Relaxed crystal structures

BaSrY2S5 (P4/mmm), relaxed in r2SCAN:
{"group": "P4/mmm", "cell": {"a": 5.185, "c": 9.607}, "sites": [["Ba", "1a", 0, 0, 0], ["Sr", "1b", 0, 0, 0.5], ["Y", "2h", 0.5, 0.5, 0.265], ["S", "1c", 0.5, 0.5, 0], ["S", "4i", 0, 0.5, 0.3075]]}

BaSrY2S5 (Cmcm), relaxed in r2SCAN:
{"group": "Cmcm", "cell": {"a": 4.051, "b": 13.807, "c": 17.105}, "sites": [["Sr", "4a", 0, 0, 0], ["Y", "8f", 0, 0.2686, 0.1085], ["Ba", "4c", 0, 0.519, 0.25], ["S", "4c", 0, 0.1872, 0.25], ["S", "8f", 0, 0.3516, 0.5493], ["S", "8f", 0, 0.1067, 0.6437]]}

BaSrY2S5 (Pbam), relaxed in r2SCAN:
{"group": "Pbam", "cell": {"a": 13.691, "b": 17.309, "c": 4.085}, "sites": [["Sr", "2a", 0, 0, 0], ["Sr", "2d", 0, 0.5, 0.5], ["Y", "4g", 0.4718, 0.2109, 0], ["Y", "4h", 0.2261, 0.1208, 0.5], ["Ba", "4g", 0.7487, 0.1283, 0], ["S", "4h", 0.1503, 0.9784, 0.5], ["S", "4g", 0.3615, 0.0716, 0], ["S", "4h", 0.5807, 0.1517, 0.5], ["S", "4g", 0.1033, 0.1644, 0], ["S", "4h", 0.3474, 0.2533, 0.5]]}

BaSrY2S5 (Pnma), relaxed in r2SCAN:
{"group": "Pnma", "cell": {"a": 13.844, "b": 4.043, "c": 16.987}, "sites": [["Ba", "4c", 0.038, 0.25, 0.8785], ["Sr", "4c", 0.5077, 0.25, 0.1227], ["Y", "4c", 0.2228, 0.25, 0.2216], ["Y", "4c", 0.2635, 0.75, 1.0146], ["S", "4c", 0.3017, 0.25, 0.3654], ["S", "4c", 0.0993, 0.75, 0.2615], ["S", "4c", 0.3423, 0.75, 0.1664], ["S", "4c", 0.1337, 0.25, 0.0638], ["S", "4c", 0.3862, 0.25, 0.9797]]}

BaSrY2S5 (P21/m), relaxed in r2SCAN:
{"group": "P2_1/m", "cell": {"a": 32.397, "b": 4.086, "c": 14.304, "beta": 89.12}, "sites": [["Ba", "2e", 0.0961, 0.25, 0.6589], ["Ba", "2e", 0.0942, 0.75, 0.1542], ["Ba", "2e", 0.2859, 0.25, 0.8169], ["Ba", "2e", 0.2828, 0.75, 0.3396], ["Sr", "2e", 0.4139, 0.75, 0.8408], ["Sr", "2e", 0.4149, 0.25, 0.338], ["Sr", "2e", 0.4733, 0.25, 0.6134], ["Sr", "2e", 0.4715, 0.75, 0.1116], ["Y", "2e", 0.0295, 0.75, 0.897], ["Y", "2e", 0.0269, 0.75, 0.3899], ["Y", "2e", 0.2158, 0.75, 0.5945], ["Y", "2e", 0.2201, 0.75, 0.1014], ["Y", "2e", 0.1592, 0.25, 0.3898], ["Y", "2e", 0.1643, 0.25, 0.8875], ["Y", "2e", 0.3557, 0.25, 0.0746], ["Y", "2e", 0.3626, 0.75, 0.5726], ["S", "2e", 0.0477, 0.25, 0.0221], ["S", "2e", 0.111, 0.75, 0.8372], ["S", "2e", 0.9919, 0.75, 0.2163], ["S", "2e", 0.0293, 0.75, 0.5781], ["S", "2e", 0.0789, 0.25, 0.3276], ["S", "2e", 0.2342, 0.25, 0.4681], ["S", "2e", 0.2922, 0.75, 0.66], ["S", "2e", 0.1846, 0.75, 0.2762], ["S", "2e", 0.2217, 0.75, 0.9137], ["S", "2e", 0.2768, 0.25, 0.1533], ["S", "2e", 0.1392, 0.75, 0.5142], ["S", "2e", 0.1937, 0.25, 0.7091], ["S", "2e", 0.1636, 0.25, 0.0759], ["S", "2e", 0.3383, 0.75, 0.9557], ["S", "2e", 0.3426, 0.25, 0.4527], ["S", "2e", 0.39, 0.25, 0.6968], ["S", "2e", 0.3843, 0.75, 0.1958], ["S", "2e", 0.4431, 0.75, 0.4788], ["S", "2e", 0.4404, 0.25, 0.9812], ["S", "2e", 0.4995, 0.25, 0.2475]]}

BaSrY2S5 (C2/m), relaxed in r2SCAN:
{"group": "C2/m", "cell": {"a": 13.497, "b": 4.088, "c": 68.715, "beta": 87.74}, "sites": [["Ba", "4i", 0.8804, 0, 0.0489], ["Ba", "4i", 0.0803, 0, 0.1466], ["Ba", "4i", 0.8412, 0, 0.2443], ["Ba", "4i", 0.0405, 0, 0.3419], ["Sr", "4i", 0.5487, 0, 0.4047], ["Sr", "4i", 0.821, 0, 0.4319], ["Sr", "4i", 0.0934, 0, 0.4589], ["Sr", "4i", 0.3645, 0, 0.4864], ["Y", "4i", 0.6324, 0, 0.013], ["Y", "4i", 0.618, 0, 0.0847], ["Y", "4i", 0.3428, 0, 0.1108], ["Y", "4i", 0.3284, 0, 0.1824], ["Y", "4i", 0.5931, 0, 0.2085], ["Y", "4i", 0.5789, 0, 0.2802], ["Y", "4i", 0.3034, 0, 0.3063], ["Y", "4i", 0.2849, 0, 0.3775], ["S", "2a", 0, 0, 0], ["S", "2c", 0, 0, 0.5], ["S", "4i", 0.5506, 0, 0.0489], ["S", "4i", 0.4101, 0, 0.1466], ["S", "4i", 0.5114, 0, 0.2443], ["S", "4i", 0.3702, 0, 0.3422], ["S", "4i", 0.2599, 0, 0.0217], ["S", "4i", 0.2489, 0, 0.076], ["S", "4i", 0.7118, 0, 0.1194], ["S", "4i", 0.7009, 0, 0.1738], ["S", "4i", 0.2206, 0, 0.2172], ["S", "4i", 0.2099, 0, 0.2715], ["S", "4i", 0.6726, 0, 0.3148], ["S", "4i", 0.6614, 0, 0.3687], ["S", "4i", 0.9804, 0, 0.0977], ["S", "4i", 0.9608, 0, 0.1955], ["S", "4i", 0.9413, 0, 0.2933], ["S", "4i", 0.9078, 0, 0.391], ["S", "4i", 0.1885, 0, 0.4174], ["S", "4i", 0.4573, 0, 0.4457], ["S", "4i", 0.7285, 0, 0.4727]]}

BaSrY2S5 (P21/m), relaxed in r2SCAN:
{"group": "P2_1/m", "cell": {"a": 12.926, "b": 4.071, "c": 9.823, "beta": 110.53}, "sites": [["Ba", "2e", 0.3403, 0.75, 0.2974], ["Sr", "2e", 0.8535, 0.75, 0.4584], ["Y", "2e", 0.9383, 0.25, 0.1261], ["Y", "2e", 0.6, 0.75, 0.1683], ["S", "2e", 0.1352, 0.25, 0.0718], ["S", "2e", 0.7599, 0.25, 0.2171], ["S", "2e", 0.0315, 0.75, 0.3275], ["S", "2e", 0.4501, 0.25, 0.1256], ["S", "2e", 0.6282, 0.75, 0.4548]]}

BaCaY2S5 (P21/m), relaxed in r2SCAN:
{"group": "P2_1/m", "cell": {"a": 12.702, "b": 4.029, "c": 9.751, "beta": 110.57}, "sites": [["Ba", "2e", 0.3298, 0.75, 0.2937], ["Ca", "2e", 0.8558, 0.75, 0.452], ["Y", "2e", 0.945, 0.25, 0.1362], ["Y", "2e", 0.6014, 0.75, 0.1715], ["S", "2e", 0.135, 0.25, 0.0635], ["S", "2e", 0.7659, 0.25, 0.2272], ["S", "2e", 0.0403, 0.75, 0.3421], ["S", "2e", 0.4481, 0.25, 0.1259], ["S", "2e", 0.64, 0.75, 0.4596]]}

BaSrY2S5 (C2/m), relaxed in r2SCAN:
{"group": "C2/m", "cell": {"a": 13.836, "b": 4.049, "c": 17.265, "beta": 90.7}, "sites": [["Y", "2a", 0, 0, 0], ["Y", "2d", 0, 0.5, 0.5], ["Y", "4i", 0.0272, 0, 0.2793], ["Ba", "4i", 0.2627, 0, 0.1253], ["Sr", "4i", 0.7675, 0, 0.3897], ["S", "4i", 0.9329, 0, 0.1531], ["S", "4i", 0.6292, 0, 0.0316], ["S", "4i", 0.6519, 0, 0.2532], ["S", "4i", 0.4162, 0, 0.3561], ["S", "4i", 0.1239, 0, 0.4523]]}

BaSrY2S5 (Pnma), relaxed in r2SCAN:
{"group": "Pnma", "cell": {"a": 11.413, "b": 4.108, "c": 21.391}, "sites": [["Ba", "4c", 0.0639, 0.25, 0.3465], ["Sr", "4c", 0.818, 0.25, 0.9914], ["Y", "4c", 0.2136, 0.25, 0.1749], ["Y", "4c", 0.9105, 0.75, 0.1523], ["S", "4c", 0.3282, 0.25, 0.2828], ["S", "4c", 0.0934, 0.75, 0.2313], ["S", "4c", 0.7231, 0.75, 0.0741], ["S", "4c", 0.3405, 0.75, 0.1197], ["S", "4c", 0.0349, 0.25, 0.0829]]}

BaSrY2S5 (Pbam), relaxed in r2SCAN:
{"group": "Pbam", "cell": {"a": 13.867, "b": 17.105, "c": 4.06}, "sites": [["Y", "2a", 0, 0, 0], ["Y", "2d", 0, 0.5, 0.5], ["Y", "4g", 0.4704, 0.2115, 0], ["Sr", "4h", 0.2166, 0.1204, 0.5], ["Ba", "4g", 0.7526, 0.127, 0], ["S", "4h", 0.1271, 0.9682, 0.5], ["S", "4g", 0.378, 0.0549, 0], ["S", "4h", 0.5805, 0.1453, 0.5], ["S", "4g", 0.0707, 0.1542, 0], ["S", "4h", 0.3488, 0.2525, 0.5]]}

BaSrY2S5 (Pnnm), relaxed in r2SCAN:
{"group": "Pnnm", "cell": {"a": 14.891, "b": 15.745, "c": 4.064}, "sites": [["Ba", "4g", 0.0484, 0.256, 0], ["Sr", "4g", 0.2897, 0.367, 0], ["Y", "2a", 0, 0, 0], ["Y", "2d", 0, 0.5, 0.5], ["Y", "4g", 0.2126, 0.6007, 0], ["S", "4g", 0.1103, 0.4501, 0], ["S", "4g", 0.1873, 0.0213, 0], ["S", "4g", 0.2883, 0.7546, 0], ["S", "4g", 0.4049, 0.1505, 0], ["S", "4g", 0.4842, 0.3844, 0]]}
